Relaxed point defects in CsPbBr3 (Pnma)

Each is one defect in a periodic cell, named by the atoms that it adds and removes. Nearby atoms may have rearranged, and its site needn't be the most stable one. Unless it was free, the lattice is the bulk crystal's, which may come from another functional.

One interstitial H atom (Br36Cs12HPb12, charge +1), loosely relaxed in r2SCAN+rVV10:
61
Lattice="8.4339 0 -7.9092 0 -11.7356 0 -8.4339 0 -15.8185" pbc="T T T"
Br -2.594 -5.464 -21.269
Br -2.607 -0.42 -21.222
Br -0.038 -8.856 -20.277
Pb -0.05 -5.913 -19.809
Pb -0.117 -0.047 -19.825
Cs -3.646 -8.773 -19.618
Br 0.03 -2.963 -19.317
Br 2.449 -6.252 -18.176
Br -1.698 -6.285 -17.36
Br -1.612 -11.392 -17.217
Br -4.152 -2.922 -16.26
Cs -7.856 -8.798 -16.007
Pb -4.32 -11.723 -15.853
Cs 0.506 -8.7 -15.902
Pb -4.242 -5.888 -15.851
Pb 4.234 -5.842 -15.777
Cs -0.521 -3.028 -15.734
Br 4.142 -8.803 -15.328
Br -4.248 -8.808 -15.236
Br -6.899 -0.406 -14.397
Br 1.579 -0.339 -14.399
Br -6.809 -5.521 -14.349
Br 1.68 -5.44 -14.284
Br -2.459 -5.493 -13.456
Br -2.994 -0.236 -12.952
Br -0.033 -8.772 -12.317
Cs -4.857 -3.242 -12.099
Cs 3.586 -2.961 -12.043
H -4.266 -11.715 -11.817
Pb 0.048 -11.69 -11.796
Pb 0.04 -5.825 -11.828
Cs 4.834 -8.775 -11.66
Cs -3.576 -8.49 -11.609
Br -0.03 -2.88 -11.37
Br -5.526 -11.462 -10.697
Br 2.555 -11.339 -10.41
Br 2.59 -6.262 -10.379
Br 6.78 -11.341 -9.396
Br 6.792 -6.283 -9.398
Br -1.63 -6.205 -9.372
Br -1.569 -11.315 -9.3
Br -4.187 -2.915 -8.471
Br 4.209 -2.93 -8.444
Cs 0.627 -8.735 -8.071
Pb 4.216 -5.868 -7.915
Pb 4.205 -0.007 -7.915
Cs 7.795 -2.999 -7.752
Pb -4.139 -0.004 -7.815
Cs -0.569 -2.931 -7.71
Br 4.211 -8.812 -7.409
Br 1.648 -5.463 -6.42
Br 1.661 -0.392 -6.401
Br -2.579 -5.452 -5.426
Br -2.616 -0.419 -5.391
Br -0.022 -8.811 -4.476
Cs 3.598 -2.976 -4.108
Pb -0.005 -5.87 -3.958
Pb -0.003 -0.001 -3.943
Br 0.022 -2.931 -3.437
Br 2.596 -11.322 -2.469
Br 2.564 -6.273 -2.474

One interstitial H atom (Br36Cs12HPb12, charge -1), loosely relaxed in r2SCAN+rVV10:
61
Lattice="8.4339 0 -7.9092 0 -11.7356 0 -8.4339 0 -15.8185" pbc="T T T"
Br -0.219 -8.789 -20.496
Pb 0.067 -11.692 -19.912
Pb -0.1 -5.911 -19.857
Cs -3.711 -8.911 -19.467
Br -0.161 -2.931 -19.461
Br 2.642 -11.247 -18.445
Br 2.455 -6.28 -18.269
Br -1.684 -6.397 -17.358
Br -1.585 -11.326 -17.28
Br -4.163 -2.853 -16.319
Cs -7.871 -8.877 -16.114
Pb 4.151 -11.708 -15.895
Pb -4.238 -5.689 -15.87
Cs -0.513 -3.097 -15.939
Pb 4.15 -5.853 -15.831
Cs 0.416 -8.797 -15.672
Br 4.03 -8.781 -15.281
Br -4.506 -8.66 -15.331
Pb -3.366 -11.379 -15.023
Br -6.882 -5.456 -14.409
Br 1.588 -0.524 -14.401
Br 1.643 -5.403 -14.259
Br -6.766 -0.369 -14.299
H -1.993 -10.368 -13.989
Br -2.508 -5.524 -13.394
Br -2.17 -1.676 -13.157
Br 0.112 -8.624 -12.057
Cs -5.09 -3.096 -12.148
Cs 3.754 -2.868 -12.086
Pb -0.072 -0.071 -11.933
Pb 0.024 -5.686 -11.758
Cs 4.879 -8.782 -11.718
Cs -3.54 -8.648 -11.7
Br 0.489 -2.79 -10.842
Br 2.604 -11.267 -10.466
Br 2.66 -6.242 -10.417
Br -1.711 -11.281 -9.469
Br 6.751 -11.311 -9.517
Br 6.814 -6.268 -9.434
Br -1.681 -6.237 -9.347
Br -4.265 -2.926 -8.541
Br 4.356 -2.916 -8.504
Cs 0.667 -8.801 -8.264
Pb 4.212 -11.71 -7.991
Pb 4.236 -5.842 -7.928
Cs 7.904 -2.824 -7.794
Cs -0.764 -2.879 -7.536
Br 4.196 -8.78 -7.327
Br 1.609 -5.402 -6.524
Br 1.651 -0.416 -6.522
Br -2.62 -0.301 -5.558
Br -2.604 -5.49 -5.476
Br 5.866 -0.37 -5.516
Br 5.758 -5.414 -5.409
Br 0.026 -8.752 -4.636
Pb 0.115 -11.667 -4.003
Pb 0.032 -5.842 -4.018
Cs 3.626 -2.811 -4.049
Br -0.048 -2.902 -3.546
Br 2.573 -6.193 -2.543
Br 2.45 -11.403 -2.381

One interstitial H atom (Br36Cs12HPb12, atomic moments summing to 0.6 μB), relaxed in r2SCAN+rVV10:
61
Lattice="8.4339 0 -7.9092 0 -11.7356 0 -8.4339 0 -15.8185" pbc="T T T"
Br -2.513 -5.513 -21.313
Br -2.532 -0.353 -21.313
Br 0.126 -8.798 -20.295
Pb 0.044 -5.861 -19.788
Pb -0.01 -0.001 -19.735
Cs -3.505 -8.814 -19.625
Br -0.006 -2.931 -19.269
Br 2.534 -11.392 -18.166
Br -5.829 -11.22 -18.226
Br -5.832 -6.433 -18.244
Br 2.556 -6.187 -18.178
Br -1.665 -11.237 -17.295
Br -1.608 -6.482 -17.339
Br -3.637 -3.097 -17.126
Cs -7.713 -8.795 -15.953
Cs 0.647 -8.843 -15.907
Pb -4.115 -5.672 -15.897
Pb -4.205 -0.35 -15.857
Pb 4.251 -5.851 -15.724
Cs -0.384 -2.927 -15.692
Pb 4.249 -0.004 -15.724
H -4.149 -10.091 -15.422
Br 4.231 -8.794 -15.262
Br -4.272 -8.433 -14.74
Br 1.682 -5.495 -14.253
Br -6.675 -5.226 -14.296
Br -6.743 -0.492 -14.273
Br 1.692 -0.391 -14.238
Br -2.449 -5.134 -13.437
Br -2.481 -0.637 -13.419
Br -0.17 -8.801 -12.33
Cs 3.644 -2.929 -12.032
Cs -4.834 -2.911 -11.901
Pb -0.027 -5.827 -11.84
Pb -0.033 -0.032 -11.838
Cs 4.884 -8.794 -11.651
Cs -3.61 -8.808 -11.299
Br 0.179 -2.931 -11.146
Br 2.578 -11.279 -10.398
Br 2.584 -6.31 -10.395
Br 6.842 -11.273 -9.398
Br 6.852 -6.316 -9.393
Br -1.64 -11.379 -9.343
Br -1.636 -6.218 -9.341
Br 4.245 -2.928 -8.432
Br -4.21 -2.926 -8.306
Cs 0.628 -8.797 -8.178
Pb 4.238 -11.703 -7.966
Pb 4.247 -5.889 -7.961
Cs 7.801 -2.91 -7.721
Cs -0.614 -2.926 -7.597
Br 4.19 -8.795 -7.385
Br 1.659 -5.511 -6.468
Br 1.659 -0.348 -6.467
Br -2.519 -5.444 -5.377
Br -2.527 -0.408 -5.379
Br -0.033 -8.796 -4.58
Cs 3.565 -2.933 -4.549
Pb 0.082 -11.706 -3.931
Pb 0.088 -5.893 -3.932
Br 0.145 -2.929 -3.416
